HMnOI (Cmc21)

HMnOI was built from HMnOCl (P63mc; itself a constructed crystal) by replacing Cl by I.

The geometry is from r2SCAN (VASP, 520 eV cutoff) under symmetry constraints. Single-point runs followed with G0W0@r2SCAN (VASP).

Computing times, on virtual CPUs of a shared Intel Xeon server
Method | k-points | One run
r2SCAN (VASP) | 7×4×3 | not given
r2SCAN (GPAW) | 7×4×3 | 11 min on 8 CPUs
HSE06 (VASP) | 4×3×2 | not given
G0W0@r2SCAN (VASP) | 3×2×1 | not given
evGW@r2SCAN (VASP) | 3×2×1 | not given
PBEsol+DMFT (w2dynamics) | 10×10×4 | not given
One run is the wall time to compute the 16-atom cell from scratch, at fixed geometry with those k-points, plus any analysis of its bands, orbitals and charges, which differs between methods. DMFT's k-points and times are for primitive cells, which can have fewer atoms, and one run covers its bands and all the iterations of its loop.

The relaxed crystal lies within 0.1 Å of the higher symmetry P63mc. In a test of crystals so near a higher symmetry, about one in twenty had stopped over 1 meV per atom short of its minimum. The G0W0@r2SCAN gap is rough, as its basis and k-mesh aren't fully converged. Spin-orbit coupling is left out of the properties listed below, though the crystal holds I. The formation energy's elemental references include the I2 molecule and antiferromagnetic fcc Mn. Bulk HMnOI was computed with one antiparallel order, which can lower its symmetry. At its relaxed geometry under PBEsol, the parallel order ends about 40 meV per magnetic atom higher, and no other order was tried.

Property | Method and value
Band gap (eV) | r2SCAN gives 1.75, G0W0@r2SCAN gives 2.87
Formation energy (eV/atom) | r2SCAN gives −1.166
Volume per atom (Å³) | r2SCAN gives 16.96
Harmonic-mean electron mass (m_e) | r2SCAN gives 0.343

In r2SCAN the gap is direct; the valence edge is mainly I p; the conduction edge is mainly Mn s and O s. evGW@r2SCAN tends to overestimate gaps. The self-consistent evGW@r2SCAN in the program VASP gives a band gap of 3.36 eV. PBEsol in the program VASP disagrees on the formation energy, giving −0.865 eV/atom. Dynamical mean-field theory (PBEsol+DMFT in w2dynamics; U = 6.8 eV and J = 0.76 eV on Mn d; a static U of 3 eV on I p and 8 eV on O p) describes the paramagnet at 600 K. Such results depend on U and J, and a gap is typically 0.6 eV off. The paramagnet is an insulator, whose gap is set by a wide band with few states. It has a gap of about 2.9 eV and unscreened d moments of up to 4.9 μB.

At 0 K, the machine-learned potential SevenNet-l3i5 finds no imaginary vibration in a supercell of 64 atoms.

The crystal is orthorhombic (Cmc21). Its 16-atom cell in fractional coordinates:
a, b, c = 3.767, 6.524, 11.041 Å; α, β, γ = 90°, 90°, 90°
H 0 0.9993 0.1627
H 0 0.0007 0.6627
H 0.5 0.4993 0.1627
H 0.5 0.5007 0.6627
O 0 0.9991 0.0744
O 0 0.0009 0.5744
O 0.5 0.499 0.0744
O 0.5 0.501 0.5744
I 0 0.3321 0.3362
I 0.5 0.1678 0.8362
I 0.5 0.8322 0.3362
I 0 0.6679 0.8362
Mn 0 0.3314 0.0177
Mn 0.5 0.1686 0.5178
Mn 0.5 0.8314 0.0178
Mn 0 0.6686 0.5177